Relaxed surfaces of ZnHfO3 (R-3c)

Miller indices refer to the conventional cell with roughly a = 5.3 Å, c = 14.2 Å. A slab's termination, or an adsorbate's site, needn't be the most stable one. Unless it was free, the lattice is the bulk crystal's, which may come from another functional.

A (11-20) slab (8 Hf, 24 O and 8 Zn atoms), relaxed in r2SCAN with the first 16 atoms held:
40
Lattice="5.711 0 0 0.7541 7.7689 0 0 0 24.8958" pbc="T T F"
O 0.189 1.942 10.372
Hf 0 0 11.118
Zn 3.044 1.942 11.118
Hf 0.377 3.884 11.118
Zn 3.421 5.827 11.118
O 0.566 5.827 11.863
O 3.936 0.544 12.075
O 2.152 3.34 12.075
O 1.081 0.544 12.821
O 5.008 3.34 12.821
O 3.421 5.827 13.033
Hf 2.856 0 13.778
Zn 0.189 1.942 13.778
Hf 3.233 3.884 13.778
Zn 0.566 5.827 13.778
O 3.044 1.942 14.523
O 1.031 0.453 7.618
O 5.057 3.432 7.618
O 3.421 5.827 7.812
Zn 0.189 1.942 8.346
Hf 3.437 3.95 8.52
Hf 3.405 7.704 8.52
Zn 0.566 5.827 8.579
O 3.044 1.942 9.146
O 1.459 4.404 9.378
O 5.383 7.249 9.378
O 4.311 4.435 10.228
O 2.531 7.218 10.228
O 1.456 4.435 14.668
O 5.387 7.218 14.668
O 4.314 4.404 15.517
O 2.528 7.249 15.517
O 0.189 1.942 15.749
Zn 3.421 5.827 16.317
Hf 0.582 3.95 16.376
Hf 6.26 7.704 16.376
Zn 3.044 1.942 16.55
O 0.566 5.827 17.084
O 3.887 0.453 17.278
O 2.201 3.432 17.278

A (11-20) slab (12 Hf, 36 O and 12 Zn atoms), relaxed in r2SCAN with the first 24 atoms held:
60
Lattice="5.711 0 0 0.7541 7.7689 0 0 0 30.2164" pbc="T T F"
O 3.936 0.544 12.075
O 2.152 3.34 12.075
O 1.081 0.544 12.821
O 5.008 3.34 12.821
O 3.421 5.827 13.033
Hf 2.856 0 13.778
Zn 0.189 1.942 13.778
Hf 3.233 3.884 13.778
Zn 0.566 5.827 13.778
O 3.044 1.942 14.523
O 1.458 4.429 14.736
O 5.385 7.225 14.736
O 4.313 4.429 15.481
O 2.529 7.225 15.481
O 0.189 1.942 15.693
Hf 0 0 16.438
Zn 3.044 1.942 16.438
Hf 0.377 3.884 16.438
Zn 3.421 5.827 16.438
O 0.566 5.827 17.184
O 3.936 0.544 17.396
O 2.152 3.34 17.396
O 1.081 0.544 18.141
O 5.008 3.34 18.141
O 1.002 0.424 7.625
O 5.086 3.46 7.625
O 3.421 5.827 7.791
Zn 0.189 1.942 8.303
Hf 3.459 3.971 8.527
Hf 3.383 7.682 8.527
Zn 0.566 5.827 8.605
O 3.044 1.942 9.096
O 1.478 4.4 9.378
O 5.364 7.253 9.378
O 4.323 4.439 10.239
O 2.519 7.215 10.239
O 0.189 1.942 10.361
Zn 3.044 1.942 11.034
Hf 5.66 0.036 11.112
Hf 0.428 3.848 11.112
Zn 3.421 5.827 11.161
O 0.566 5.827 11.85
O 3.421 5.827 18.366
Hf 2.804 0.036 19.104
Hf 3.284 3.848 19.104
Zn 0.566 5.827 19.055
Zn 0.189 1.942 19.183
O 3.044 1.942 19.855
O 1.467 4.439 19.977
O 5.375 7.215 19.977
O 4.333 4.4 20.838
O 2.509 7.253 20.838
O 0.189 1.942 21.121
Zn 3.421 5.827 21.611
Hf 0.604 3.971 21.689
Hf 6.238 7.682 21.689
Zn 3.044 1.942 21.913
O 0.566 5.827 22.426
O 3.858 0.424 22.592
O 2.23 3.46 22.592
